Relaxed point defects in AlTiN2 (R-3m)

Each is one defect in a periodic cell, named by the atoms that it adds and removes. Nearby atoms may have rearranged, and its site needn't be the most stable one. Unless it was free, the lattice is the bulk crystal's, which may come from another functional.

Cu in place of one Al atom (Al24CuN50Ti25), relaxed in r2SCAN:
100
Lattice="-7.2647 -4.1943 4.8772 0 8.3885 4.8772 -7.2647 4.1943 -4.8772" pbc="T T T"
Ti -8.693 3.37 -2.486
Ti -5.837 3.37 -2.486
Ti -7.265 5.843 -2.486
N -7.265 4.194 -1.152
N -11.621 1.679 -1.129
N -8.716 1.679 -1.146
N -5.814 1.679 -1.146
N -2.908 1.679 -1.129
N -10.168 4.195 -1.146
N -4.361 4.195 -1.146
N -8.718 6.708 -1.146
N -5.812 6.708 -1.146
N -7.265 9.225 -1.129
Al -11.634 0 0
Al -8.723 0 0
Al -5.807 0 0
Al -2.896 0 0
Cu 0 0 0
Al -10.166 2.519 -0.007
Al -7.265 2.52 -0.015
Al -4.363 2.519 -0.007
Al -1.448 2.508 0
Al -8.715 5.032 -0.015
Al -5.815 5.032 -0.015
Al -2.903 5.029 0
Al -7.265 7.545 -0.007
Al -4.361 7.554 0
Al -5.817 10.075 0
N -10.158 0.842 1.133
N -4.372 0.842 1.133
N -7.265 0.851 1.12
N -11.614 3.365 1.133
N -8.711 3.359 1.118
N -5.819 3.359 1.118
N -2.915 3.365 1.133
N -10.16 5.866 1.12
N -7.265 5.864 1.118
N -4.369 5.866 1.12
N -8.721 8.376 1.133
N -5.808 8.376 1.133
N -12.979 0.895 1.208
N -1.55 0.895 1.208
N -7.265 10.793 1.208
Ti -10.167 -0.833 2.439
Ti -7.265 -0.793 2.425
Ti -4.362 -0.833 2.439
Ti -8.706 1.699 2.439
Ti -5.824 1.699 2.439
Ti -13.069 4.194 2.439
Ti -10.146 4.194 2.439
Ti -7.265 4.194 2.439
Ti -4.383 4.194 2.439
Ti -1.46 4.194 2.439
Ti -11.584 6.688 2.425
Ti -8.706 6.69 2.439
Ti -5.824 6.69 2.439
Ti -2.946 6.688 2.425
Ti -10.167 9.221 2.439
Ti -4.362 9.221 2.439
Ti -11.584 1.701 2.452
Ti -2.946 1.701 2.452
Ti -7.265 9.181 2.452
N -7.265 -2.405 3.669
N -8.721 0.013 3.744
N -5.808 0.013 3.744
N -11.614 5.023 3.744
N -2.915 5.023 3.744
N -12.979 7.494 3.669
N -10.158 7.546 3.744
N -4.372 7.546 3.744
N -1.55 7.494 3.669
N -10.16 2.523 3.757
N -7.265 2.524 3.759
N -4.369 2.523 3.757
N -8.711 5.029 3.759
N -5.819 5.029 3.759
N -7.265 7.538 3.757
Al -5.817 -1.686 4.877
Al -7.265 0.844 4.884
Al -4.361 0.835 4.877
Al -8.715 3.357 4.893
Al -5.815 3.357 4.893
Al -2.903 3.36 4.877
Al -10.166 5.87 4.884
Al -7.265 5.869 4.893
Al -4.363 5.87 4.884
Al -1.448 5.881 4.877
N -7.265 -0.837 6.006
N -8.718 1.68 6.023
N -5.812 1.68 6.023
N -10.168 4.193 6.023
N -7.265 4.194 6.029
N -4.361 4.193 6.023
N -11.621 6.71 6.006
N -8.716 6.709 6.023
N -5.814 6.709 6.023
N -2.908 6.71 6.006
Ti -7.265 2.545 7.363
Ti -8.693 5.019 7.363
Ti -5.837 5.019 7.363

Cu in place of one Ti atom (Al25CuN50Ti24), relaxed in r2SCAN:
100
Lattice="-7.2647 -4.1943 4.8772 0 8.3885 4.8772 -7.2647 4.1943 -4.8772" pbc="T T T"
Ti -8.717 3.356 -2.432
Ti -5.812 3.356 -2.432
Ti -7.265 5.872 -2.432
N -11.626 1.676 -1.126
N -8.717 1.67 -1.144
N -5.812 1.67 -1.144
N -2.904 1.676 -1.126
N -10.177 4.198 -1.144
N -7.265 4.194 -1.131
N -4.352 4.198 -1.144
N -8.725 6.715 -1.144
N -5.805 6.715 -1.144
N -7.265 9.23 -1.126
Al -11.626 0 0
Al -8.718 0 0
Al -5.811 0 0
Al -2.904 0 0
Al 0 0 0
Al -10.177 2.513 -0.003
Al -7.265 2.537 0.031
Al -4.352 2.513 -0.003
Al -1.452 2.515 0
Al -8.7 5.023 0.031
Al -5.829 5.023 0.031
Al -2.906 5.033 0
Al -7.265 7.557 -0.003
Al -4.359 7.55 0
Al -5.813 10.068 0
N -13.079 0.838 1.133
N -10.173 0.831 1.143
N -7.265 0.842 1.134
N -4.357 0.831 1.143
N -1.451 0.838 1.133
N -8.773 3.323 1.096
N -5.756 3.323 1.096
N -11.631 3.358 1.143
N -2.898 3.358 1.143
N -10.168 5.87 1.134
N -7.265 5.936 1.096
N -4.362 5.87 1.134
N -8.723 8.394 1.143
N -5.806 8.394 1.143
N -7.265 10.908 1.133
Ti -10.178 -0.852 2.439
Ti -4.352 -0.852 2.439
Ti -7.265 -0.838 2.441
Ti -11.623 1.678 2.436
Ti -8.701 1.707 2.439
Ti -5.829 1.707 2.439
Ti -2.907 1.678 2.436
Ti -13.091 4.194 2.439
Ti -10.137 4.194 2.439
Cu -7.265 4.194 2.439
Ti -4.392 4.194 2.439
Ti -1.438 4.194 2.439
Ti -11.623 6.71 2.441
Ti -8.701 6.682 2.439
Ti -5.829 6.682 2.439
Ti -2.907 6.71 2.441
Ti -10.178 9.24 2.439
Ti -7.265 9.226 2.436
Ti -4.352 9.24 2.439
N -7.265 -2.519 3.744
N -8.723 -0.006 3.734
N -5.806 -0.006 3.734
N -10.168 2.518 3.743
N -4.362 2.518 3.743
N -11.631 5.031 3.734
N -2.898 5.031 3.734
N -7.265 7.546 3.743
N -13.079 7.551 3.744
N -10.173 7.558 3.734
N -4.357 7.558 3.734
N -1.451 7.551 3.744
N -7.265 2.453 3.781
N -8.773 5.065 3.781
N -5.756 5.065 3.781
Al -8.7 3.365 4.846
Al -5.829 3.365 4.846
Al -7.265 5.852 4.846
Al -5.813 -1.68 4.877
Al -7.265 0.831 4.881
Al -4.359 0.838 4.877
Al -2.906 3.356 4.877
Al -10.177 5.876 4.881
Al -4.352 5.876 4.881
Al -1.452 5.874 4.877
N -7.265 -0.841 6.003
N -8.725 1.674 6.021
N -5.805 1.674 6.021
N -10.177 4.19 6.021
N -7.265 4.194 6.008
N -4.352 4.19 6.021
N -11.626 6.712 6.003
N -8.717 6.719 6.021
N -5.812 6.719 6.021
N -2.904 6.712 6.003
Ti -7.265 2.517 7.309
Ti -8.717 5.033 7.309
Ti -5.812 5.033 7.309

Cu in place of one N atom (Al25CuN49Ti25), relaxed in r2SCAN:
100
Lattice="-7.2647 -4.1943 4.8772 0 8.3885 4.8772 -7.2647 4.1943 -4.8772" pbc="T T T"
Al -7.265 4.194 -4.868
Ti -8.81 3.302 -2.512
Ti -5.719 3.302 -2.512
Ti -7.265 5.979 -2.512
N -8.731 1.629 -1.117
N -5.798 1.629 -1.117
N -11.623 1.678 -1.142
N -2.907 1.678 -1.142
N -10.219 4.207 -1.117
N -4.31 4.207 -1.117
N -8.753 6.747 -1.117
N -5.777 6.747 -1.117
N -7.265 9.226 -1.142
Cu -7.265 4.194 -1.025
Al -10.169 2.518 -0.005
Al -4.361 2.518 -0.005
Al -7.265 7.548 -0.005
Al -7.265 2.283 0.083
Al -8.919 5.15 0.083
Al -5.61 5.15 0.083
N -13.067 0.844 1.111
N -10.171 0.837 1.136
N -4.358 0.837 1.136
N -1.462 0.844 1.111
N -11.625 3.356 1.136
N -8.721 3.353 1.119
N -5.808 3.353 1.119
N -2.904 3.356 1.136
N -7.265 5.876 1.119
N -8.719 8.39 1.136
N -5.81 8.39 1.136
N -7.265 10.894 1.111
N -7.265 0.776 1.168
N -10.225 5.903 1.168
N -4.304 5.903 1.168
Ti -10.196 -0.838 2.442
Ti -7.265 -0.846 2.445
Ti -4.333 -0.838 2.442
Ti -11.629 1.674 2.435
Ti -2.9 1.674 2.435
Ti -13.089 4.172 2.442
Ti -7.265 4.194 2.412
Ti -1.441 4.172 2.442
Ti -11.629 6.714 2.445
Ti -2.9 6.714 2.445
Ti -10.157 9.249 2.442
Ti -7.265 9.234 2.435
Ti -4.372 9.249 2.442
Ti -8.742 1.694 2.45
Ti -5.788 1.694 2.45
Ti -10.168 4.165 2.45
Ti -4.361 4.165 2.45
Ti -8.691 6.723 2.45
Ti -5.838 6.723 2.45
N -7.265 -2.519 3.737
N -8.708 0.001 3.741
N -5.821 0.001 3.741
N -7.265 2.52 3.736
N -11.618 5.041 3.741
N -8.714 5.031 3.736
N -5.815 5.031 3.736
N -2.911 5.041 3.741
N -10.174 7.541 3.741
N -4.355 7.541 3.741
N -13.079 7.551 3.737
N -1.451 7.551 3.737
N -10.166 2.519 3.759
N -4.363 2.519 3.759
N -7.265 7.545 3.759
Al -8.727 -1.679 4.86
Al -5.803 -1.679 4.86
Al -10.121 0.839 4.879
Al -7.265 0.847 4.871
Al -4.409 0.839 4.879
Al -11.598 3.398 4.879
Al -8.711 3.359 4.877
Al -5.819 3.359 4.877
Al -2.931 3.398 4.879
Al -13.083 5.865 4.86
Al -10.164 5.868 4.871
Al -7.265 5.864 4.877
Al -4.365 5.868 4.871
Al -1.447 5.865 4.86
Al -8.742 8.345 4.879
Al -5.787 8.345 4.879
Al -11.62 8.397 4.86
Al -2.909 8.397 4.86
N -7.265 -0.812 5.971
N -8.709 1.686 6.01
N -5.821 1.686 6.01
N -10.159 4.198 6.01
N -7.265 4.194 6.003
N -4.371 4.198 6.01
N -11.6 6.697 5.971
N -8.715 6.699 6.01
N -5.815 6.699 6.01
N -2.929 6.697 5.971
Ti -7.265 2.523 7.309
Ti -8.712 5.03 7.309
Ti -5.817 5.03 7.309

Ga in place of one Al atom (Al24GaN50Ti25), relaxed in r2SCAN:
100
Lattice="-7.2647 -4.1943 4.8772 0 8.3885 4.8772 -7.2647 4.1943 -4.8772" pbc="T T T"
Ti -8.721 3.353 -2.433
Ti -5.808 3.353 -2.433
Ti -7.265 5.876 -2.433
N -11.624 1.678 -1.132
N -8.717 1.677 -1.131
N -5.812 1.677 -1.131
N -2.906 1.678 -1.132
N -10.171 4.195 -1.131
N -7.265 4.194 -1.131
N -4.359 4.195 -1.131
N -8.718 6.711 -1.131
N -5.811 6.711 -1.131
N -7.265 9.228 -1.132
Al -11.614 0 0
Al -8.718 0 0
Al -5.812 0 0
Al -2.916 0 0
Ga 0 0 0
Al -10.17 2.517 0.001
Al -7.265 2.517 0
Al -4.36 2.517 0.001
Al -1.458 2.525 0
Al -8.717 5.033 0
Al -5.812 5.033 0
Al -2.906 5.033 0
Al -7.265 7.549 0.001
Al -4.359 7.55 0
Al -5.807 10.058 0
N -10.167 0.84 1.132
N -7.265 0.842 1.128
N -4.362 0.84 1.132
N -11.621 3.358 1.132
N -8.716 3.356 1.131
N -5.813 3.356 1.131
N -2.908 3.358 1.132
N -10.168 5.871 1.128
N -7.265 5.87 1.131
N -4.361 5.871 1.128
N -8.718 8.385 1.132
N -5.811 8.385 1.132
N -13.047 0.856 1.152
N -1.483 0.856 1.152
N -7.265 10.871 1.152
Ti -10.17 -0.838 2.439
Ti -7.265 -0.824 2.432
Ti -4.359 -0.838 2.439
Ti -11.61 1.685 2.445
Ti -8.716 1.681 2.439
Ti -5.814 1.681 2.439
Ti -2.919 1.685 2.445
Ti -13.076 4.194 2.439
Ti -10.167 4.194 2.439
Ti -7.265 4.194 2.439
Ti -4.363 4.194 2.439
Ti -1.454 4.194 2.439
Ti -11.61 6.703 2.432
Ti -8.716 6.708 2.439
Ti -5.814 6.708 2.439
Ti -2.919 6.703 2.432
Ti -10.17 9.227 2.439
Ti -7.265 9.212 2.445
Ti -4.359 9.227 2.439
N -7.265 -2.482 3.725
N -8.718 0.003 3.746
N -5.811 0.003 3.746
N -10.168 2.518 3.749
N -7.265 2.518 3.747
N -4.361 2.518 3.749
N -11.621 5.031 3.746
N -8.716 5.032 3.747
N -5.813 5.032 3.747
N -2.908 5.031 3.746
N -13.047 7.533 3.725
N -10.167 7.549 3.746
N -7.265 7.547 3.749
N -4.362 7.549 3.746
N -1.483 7.533 3.725
Al -5.807 -1.669 4.877
Al -7.265 0.84 4.876
Al -4.359 0.839 4.877
Al -8.717 3.356 4.877
Al -5.812 3.356 4.877
Al -2.906 3.355 4.877
Al -10.17 5.872 4.876
Al -7.265 5.871 4.877
Al -4.36 5.872 4.876
Al -1.458 5.863 4.877
N -7.265 -0.839 6.009
N -8.718 1.678 6.009
N -5.811 1.678 6.009
N -10.171 4.194 6.009
N -7.265 4.194 6.008
N -4.359 4.194 6.009
N -11.624 6.711 6.009
N -8.717 6.711 6.009
N -5.812 6.711 6.009
N -2.906 6.711 6.009
Ti -7.265 2.513 7.31
Ti -8.721 5.035 7.31
Ti -5.808 5.035 7.31

Ga in place of one Ti atom (Al25GaN50Ti24), relaxed in r2SCAN:
100
Lattice="-7.2647 -4.1943 4.8772 0 8.3885 4.8772 -7.2647 4.1943 -4.8772" pbc="T T T"
Ti -8.722 3.353 -2.431
Ti -5.808 3.353 -2.431
Ti -7.265 5.877 -2.431
N -11.626 1.676 -1.121
N -8.718 1.682 -1.122
N -5.812 1.682 -1.122
N -2.903 1.676 -1.121
N -10.167 4.192 -1.122
N -7.265 4.194 -1.129
N -4.362 4.192 -1.122
N -8.714 6.709 -1.122
N -5.815 6.709 -1.122
N -7.265 9.231 -1.121
Al -11.628 0 0
Al -8.715 0 0
Al -5.814 0 0
Al -2.902 0 0
Al 0 0 0
Al -10.168 2.518 0.002
Al -7.265 2.522 0.017
Al -4.361 2.518 0.002
Al -1.451 2.513 0
Al -8.713 5.03 0.017
Al -5.816 5.03 0.017
Al -2.907 5.035 0
Al -7.265 7.547 0.002
Al -4.357 7.547 0
Al -5.814 10.07 0
N -13.081 0.836 1.135
N -10.171 0.839 1.134
N -7.265 0.835 1.135
N -4.358 0.839 1.134
N -1.449 0.836 1.135
N -11.624 3.355 1.134
N -2.906 3.355 1.134
N -10.174 5.874 1.135
N -4.356 5.874 1.135
N -8.717 8.389 1.134
N -5.812 8.389 1.134
N -7.265 10.91 1.135
N -8.707 3.362 1.161
N -5.822 3.362 1.161
N -7.265 5.86 1.161
Ti -10.183 -0.861 2.439
Ti -4.346 -0.861 2.439
Ti -7.265 -0.846 2.434
Ti -8.745 1.631 2.439
Ti -5.785 1.631 2.439
Ti -11.63 1.674 2.443
Ti -2.9 1.674 2.443
Ti -13.102 4.194 2.439
Ti -10.225 4.194 2.439
Ga -7.265 4.194 2.439
Ti -4.304 4.194 2.439
Ti -1.427 4.194 2.439
Ti -11.63 6.714 2.434
Ti -2.9 6.714 2.434
Ti -8.745 6.758 2.439
Ti -5.785 6.758 2.439
Ti -10.183 9.249 2.439
Ti -7.265 9.235 2.443
Ti -4.346 9.249 2.439
N -7.265 -2.521 3.742
N -8.717 0 3.743
N -5.812 0 3.743
N -10.174 2.515 3.742
N -7.265 2.529 3.716
N -4.356 2.515 3.742
N -11.624 5.034 3.743
N -8.707 5.027 3.716
N -5.822 5.027 3.716
N -2.906 5.034 3.743
N -10.171 7.549 3.743
N -4.358 7.549 3.743
N -13.081 7.552 3.742
N -7.265 7.553 3.742
N -1.449 7.552 3.742
Al -5.814 -1.681 4.877
Al -7.265 0.841 4.875
Al -4.357 0.841 4.877
Al -8.713 3.358 4.86
Al -5.816 3.358 4.86
Al -2.907 3.353 4.877
Al -10.168 5.871 4.875
Al -7.265 5.866 4.86
Al -4.361 5.871 4.875
Al -1.451 5.875 4.877
N -7.265 -0.842 5.999
N -8.714 1.68 5.999
N -5.815 1.68 5.999
N -10.167 4.196 5.999
N -7.265 4.194 6.006
N -4.362 4.196 5.999
N -11.626 6.712 5.999
N -8.718 6.707 5.999
N -5.812 6.707 5.999
N -2.903 6.712 5.999
Ti -7.265 2.512 7.308
Ti -8.722 5.035 7.308
Ti -5.808 5.035 7.308

Ga in place of one N atom (Al25GaN49Ti25), relaxed in r2SCAN:
100
Lattice="-7.2647 -4.1943 4.8772 0 8.3885 4.8772 -7.2647 4.1943 -4.8772" pbc="T T T"
Ti -8.789 3.314 -2.53
Ti -5.74 3.314 -2.53
Ti -7.265 5.955 -2.53
N -8.743 1.613 -1.124
N -5.787 1.613 -1.124
N -11.621 1.679 -1.146
N -2.908 1.679 -1.146
N -10.239 4.205 -1.124
Ga -7.265 4.194 -1.098
N -4.29 4.205 -1.124
N -8.761 6.765 -1.124
N -5.768 6.765 -1.124
N -7.265 9.224 -1.146
Al -10.167 2.519 -0.004
Al -4.363 2.519 -0.004
Al -7.265 7.545 -0.004
Al -7.265 2.291 0.084
Al -8.913 5.146 0.084
Al -5.616 5.146 0.084
N -13.058 0.85 1.093
N -10.17 0.835 1.135
N -4.359 0.835 1.135
N -1.471 0.85 1.093
N -11.626 3.357 1.135
N -2.903 3.357 1.135
N -8.721 8.39 1.135
N -5.809 8.39 1.135
N -7.265 10.884 1.093
N -7.265 0.778 1.166
N -8.739 3.343 1.169
N -5.79 3.343 1.169
N -10.223 5.902 1.166
N -7.265 5.897 1.169
N -4.306 5.902 1.166
Ti -7.265 -0.856 2.445
Ti -10.182 -0.837 2.443
Ti -4.348 -0.837 2.443
Ti -11.609 1.686 2.439
Ti -2.92 1.686 2.439
Ti -13.081 4.184 2.443
Ti -7.265 4.194 2.433
Ti -1.449 4.184 2.443
Ti -11.639 6.72 2.445
Ti -2.891 6.72 2.445
Ti -10.164 9.236 2.443
Ti -7.265 9.211 2.439
Ti -4.366 9.236 2.443
Ti -8.736 1.685 2.453
Ti -5.794 1.685 2.453
Ti -10.173 4.175 2.453
Ti -4.356 4.175 2.453
Ti -8.702 6.723 2.453
Ti -5.827 6.723 2.453
N -7.265 -2.518 3.737
N -8.706 -0.002 3.74
N -5.824 -0.002 3.74
N -7.265 2.519 3.745
N -11.619 5.044 3.74
N -8.715 5.032 3.745
N -5.814 5.032 3.745
N -2.91 5.044 3.74
N -10.178 7.54 3.74
N -4.351 7.54 3.74
N -13.078 7.551 3.737
N -1.451 7.551 3.737
N -10.163 2.521 3.76
N -4.366 2.521 3.76
N -7.265 7.541 3.76
Al -8.729 -1.68 4.86
Al -5.801 -1.68 4.86
Al -10.124 0.838 4.88
Al -7.265 0.847 4.872
Al -4.406 0.838 4.88
Al -11.601 3.396 4.88
Al -8.711 3.359 4.879
Al -5.818 3.359 4.879
Al -2.929 3.396 4.88
Al -13.084 5.864 4.86
Al -10.164 5.868 4.872
Al -7.265 5.864 4.879
Al -4.366 5.868 4.872
Al -1.446 5.864 4.86
Al -8.742 8.348 4.88
Al -5.788 8.348 4.88
Al -11.62 8.399 4.86
Al -2.909 8.399 4.86
N -7.265 -0.801 5.974
N -8.711 1.685 6.01
N -5.818 1.685 6.01
N -10.16 4.196 6.01
N -7.265 4.194 6.002
N -4.369 4.196 6.01
N -11.591 6.692 5.974
N -8.714 6.701 6.01
N -5.815 6.701 6.01
N -2.939 6.692 5.974
Ti -7.265 2.527 7.309
Ti -8.709 5.028 7.309
Ti -5.82 5.028 7.309
Al -7.265 4.194 9.75

Zn in place of one Al atom (Al24N50Ti25Zn), relaxed in r2SCAN:
100
Lattice="-7.2647 -4.1943 4.8772 0 8.3885 4.8772 -7.2647 4.1943 -4.8772" pbc="T T T"
Ti -8.708 3.361 -2.457
Ti -5.821 3.361 -2.457
Ti -7.265 5.861 -2.457
N -11.621 1.679 -1.131
N -8.716 1.678 -1.14
N -5.814 1.678 -1.14
N -2.909 1.679 -1.131
N -10.169 4.196 -1.14
N -7.265 4.194 -1.14
N -4.36 4.196 -1.14
N -8.718 6.709 -1.14
N -5.811 6.709 -1.14
N -7.265 9.224 -1.131
Al -11.624 0 0
Al -8.72 0 0
Al -5.809 0 0
Al -2.906 0 0
Zn 0 0 0
Al -10.168 2.518 -0.003
Al -7.265 2.519 -0.007
Al -4.361 2.518 -0.003
Al -1.453 2.517 0
Al -8.716 5.032 -0.007
Al -5.814 5.032 -0.007
Al -2.905 5.031 0
Al -7.265 7.547 -0.003
Al -4.36 7.552 0
Al -5.812 10.066 0
N -10.161 0.841 1.132
N -7.265 0.847 1.124
N -4.368 0.841 1.132
N -11.617 3.362 1.132
N -8.714 3.358 1.124
N -5.816 3.358 1.124
N -2.913 3.362 1.132
N -10.163 5.868 1.124
N -7.265 5.867 1.124
N -4.366 5.868 1.124
N -8.72 8.379 1.132
N -5.809 8.379 1.132
N -13.005 0.88 1.187
N -1.524 0.88 1.187
N -7.265 10.823 1.187
Ti -10.169 -0.835 2.439
Ti -7.265 -0.806 2.43
Ti -4.361 -0.835 2.439
Ti -11.595 1.694 2.448
Ti -8.711 1.69 2.439
Ti -5.819 1.69 2.439
Ti -2.934 1.694 2.448
Ti -13.072 4.194 2.439
Ti -10.156 4.194 2.439
Ti -7.265 4.194 2.439
Ti -4.373 4.194 2.439
Ti -1.457 4.194 2.439
Ti -11.595 6.695 2.43
Ti -8.711 6.699 2.439
Ti -5.819 6.699 2.439
Ti -2.934 6.695 2.43
Ti -10.169 9.224 2.439
Ti -7.265 9.195 2.448
Ti -4.361 9.224 2.439
N -7.265 -2.434 3.69
N -8.72 0.009 3.745
N -5.809 0.009 3.745
N -11.617 5.026 3.745
N -2.913 5.026 3.745
N -13.005 7.509 3.69
N -10.161 7.547 3.745
N -4.368 7.547 3.745
N -1.524 7.509 3.69
N -10.163 2.521 3.754
N -7.265 2.521 3.753
N -4.366 2.521 3.754
N -8.714 5.031 3.753
N -5.816 5.031 3.753
N -7.265 7.541 3.754
Al -5.812 -1.678 4.877
Al -7.265 0.842 4.88
Al -4.36 0.837 4.877
Al -8.716 3.356 4.884
Al -5.814 3.356 4.884
Al -2.905 3.357 4.877
Al -10.168 5.871 4.88
Al -7.265 5.87 4.884
Al -4.361 5.871 4.88
Al -1.453 5.872 4.877
N -7.265 -0.836 6.008
N -8.718 1.68 6.017
N -5.811 1.68 6.017
N -10.169 4.193 6.017
N -7.265 4.194 6.017
N -4.36 4.193 6.017
N -11.621 6.709 6.008
N -8.716 6.71 6.017
N -5.814 6.71 6.017
N -2.909 6.709 6.008
Ti -7.265 2.528 7.334
Ti -8.708 5.028 7.334
Ti -5.821 5.028 7.334

Zn in place of one Ti atom (Al25N50Ti24Zn), relaxed in r2SCAN:
100
Lattice="-7.2647 -4.1943 4.8772 0 8.3885 4.8772 -7.2647 4.1943 -4.8772" pbc="T T T"
Ti -8.719 3.354 -2.432
Ti -5.81 3.354 -2.432
Ti -7.265 5.874 -2.432
N -11.626 1.676 -1.123
N -8.717 1.675 -1.135
N -5.812 1.675 -1.135
N -2.904 1.676 -1.123
N -10.172 4.196 -1.135
N -7.265 4.194 -1.132
N -4.357 4.196 -1.135
N -8.72 6.712 -1.135
N -5.81 6.712 -1.135
N -7.265 9.23 -1.123
Al -11.625 0 0
Al -8.717 0 0
Al -5.813 0 0
Al -2.904 0 0
Al 0 0 0
Al -10.169 2.518 0.002
Al -7.265 2.529 0.025
Al -4.361 2.518 0.002
Al -1.452 2.515 0
Al -8.707 5.027 0.025
Al -5.822 5.027 0.025
Al -2.906 5.034 0
Al -7.265 7.548 0.002
Al -4.358 7.549 0
Al -5.813 10.068 0
N -13.08 0.837 1.134
N -10.173 0.834 1.139
N -7.265 0.836 1.135
N -4.356 0.834 1.139
N -1.449 0.837 1.134
N -8.748 3.338 1.123
N -5.782 3.338 1.123
N -11.629 3.356 1.139
N -2.9 3.356 1.139
N -10.173 5.873 1.135
N -7.265 5.907 1.123
N -4.357 5.873 1.135
N -8.721 8.393 1.139
N -5.808 8.393 1.139
N -7.265 10.909 1.134
Ti -10.182 -0.858 2.439
Ti -4.347 -0.858 2.439
Ti -7.265 -0.842 2.438
Ti -11.626 1.676 2.44
Ti -8.726 1.663 2.439
Ti -5.803 1.663 2.439
Ti -2.903 1.676 2.44
Ti -13.099 4.194 2.439
Ti -10.188 4.194 2.439
Zn -7.265 4.194 2.439
Ti -4.341 4.194 2.439
Ti -1.43 4.194 2.439
Ti -11.626 6.713 2.438
Ti -8.726 6.726 2.439
Ti -5.803 6.726 2.439
Ti -2.903 6.713 2.438
Ti -10.182 9.247 2.439
Ti -7.265 9.231 2.44
Ti -4.347 9.247 2.439
N -7.265 -2.521 3.743
N -8.721 -0.005 3.739
N -5.808 -0.005 3.739
N -10.173 2.515 3.742
N -4.357 2.515 3.742
N -11.629 5.033 3.739
N -2.9 5.033 3.739
N -13.08 7.552 3.743
N -10.173 7.555 3.739
N -7.265 7.552 3.742
N -4.356 7.555 3.739
N -1.449 7.552 3.743
N -7.265 2.482 3.754
N -8.748 5.05 3.754
N -5.782 5.05 3.754
Al -5.813 -1.679 4.877
Al -7.265 0.841 4.875
Al -4.358 0.84 4.877
Al -8.707 3.362 4.852
Al -5.822 3.362 4.852
Al -2.906 3.355 4.877
Al -10.169 5.871 4.875
Al -7.265 5.86 4.852
Al -4.361 5.871 4.875
Al -1.452 5.874 4.877
N -7.265 -0.841 6.001
N -8.72 1.677 6.012
N -5.81 1.677 6.012
N -10.172 4.193 6.012
N -7.265 4.194 6.009
N -4.357 4.193 6.012
N -11.626 6.712 6.001
N -8.717 6.713 6.012
N -5.812 6.713 6.012
N -2.904 6.712 6.001
Ti -7.265 2.515 7.309
Ti -8.719 5.034 7.309
Ti -5.81 5.034 7.309

Zn in place of one N atom (Al25N49Ti25Zn), relaxed in r2SCAN:
100
Lattice="-7.2647 -4.1943 4.8772 0 8.3885 4.8772 -7.2647 4.1943 -4.8772" pbc="T T T"
Al -7.265 4.194 -4.873
Ti -8.798 3.309 -2.521
Ti -5.731 3.309 -2.521
Ti -7.265 5.965 -2.521
N -8.736 1.619 -1.117
N -5.793 1.619 -1.117
N -11.62 1.68 -1.147
N -2.909 1.68 -1.147
N -10.231 4.207 -1.117
Zn -7.265 4.194 -1.065
N -4.299 4.207 -1.117
N -8.759 6.756 -1.117
N -5.771 6.756 -1.117
N -7.265 9.224 -1.147
Al -10.168 2.518 -0.003
Al -4.361 2.518 -0.003
Al -7.265 7.547 -0.003
Al -7.265 2.28 0.087
Al -8.923 5.151 0.087
Al -5.607 5.151 0.087
N -13.06 0.848 1.095
N -10.171 0.837 1.136
N -4.358 0.837 1.136
N -1.469 0.848 1.095
N -11.625 3.355 1.136
N -8.726 3.351 1.138
N -5.803 3.351 1.138
N -2.904 3.355 1.136
N -7.265 5.882 1.138
N -8.719 8.39 1.136
N -5.811 8.39 1.136
N -7.265 10.886 1.095
N -7.265 0.774 1.17
N -10.226 5.904 1.17
N -4.303 5.904 1.17
Ti -10.199 -0.836 2.443
Ti -7.265 -0.85 2.445
Ti -4.33 -0.836 2.443
Ti -11.623 1.678 2.436
Ti -2.906 1.678 2.436
Ti -13.089 4.168 2.443
Ti -7.265 4.194 2.425
Ti -1.441 4.168 2.443
Ti -11.633 6.716 2.445
Ti -2.896 6.716 2.445
Ti -7.265 9.227 2.436
Ti -10.154 9.251 2.443
Ti -4.375 9.251 2.443
Ti -8.74 1.693 2.452
Ti -5.789 1.693 2.452
Ti -10.168 4.167 2.452
Ti -4.361 4.167 2.452
Ti -8.693 6.723 2.452
Ti -5.837 6.723 2.452
N -7.265 -2.518 3.735
N -8.707 -0.001 3.739
N -5.822 -0.001 3.739
N -7.265 2.519 3.741
N -11.619 5.043 3.739
N -8.715 5.032 3.741
N -5.814 5.032 3.741
N -2.911 5.043 3.739
N -10.176 7.541 3.739
N -4.353 7.541 3.739
N -13.078 7.55 3.735
N -1.452 7.55 3.735
N -10.166 2.519 3.761
N -4.364 2.519 3.761
N -7.265 7.544 3.761
Al -8.727 -1.681 4.859
Al -5.802 -1.681 4.859
Al -10.12 0.839 4.88
Al -7.265 0.846 4.872
Al -4.41 0.839 4.88
Al -11.598 3.4 4.88
Al -8.711 3.359 4.878
Al -5.818 3.359 4.878
Al -2.931 3.4 4.88
Al -13.084 5.865 4.859
Al -10.164 5.868 4.872
Al -7.265 5.865 4.878
Al -4.365 5.868 4.872
Al -1.445 5.865 4.859
Al -8.743 8.345 4.88
Al -5.786 8.345 4.88
Al -11.621 8.399 4.859
Al -2.908 8.399 4.859
N -7.265 -0.806 5.969
N -8.71 1.685 6.012
N -5.819 1.685 6.012
N -10.161 4.197 6.012
N -7.265 4.194 6
N -4.369 4.197 6.012
N -11.595 6.695 5.969
N -8.715 6.701 6.012
N -5.814 6.701 6.012
N -2.934 6.695 5.969
Ti -7.265 2.529 7.309
Ti -8.707 5.027 7.309
Ti -5.822 5.027 7.309
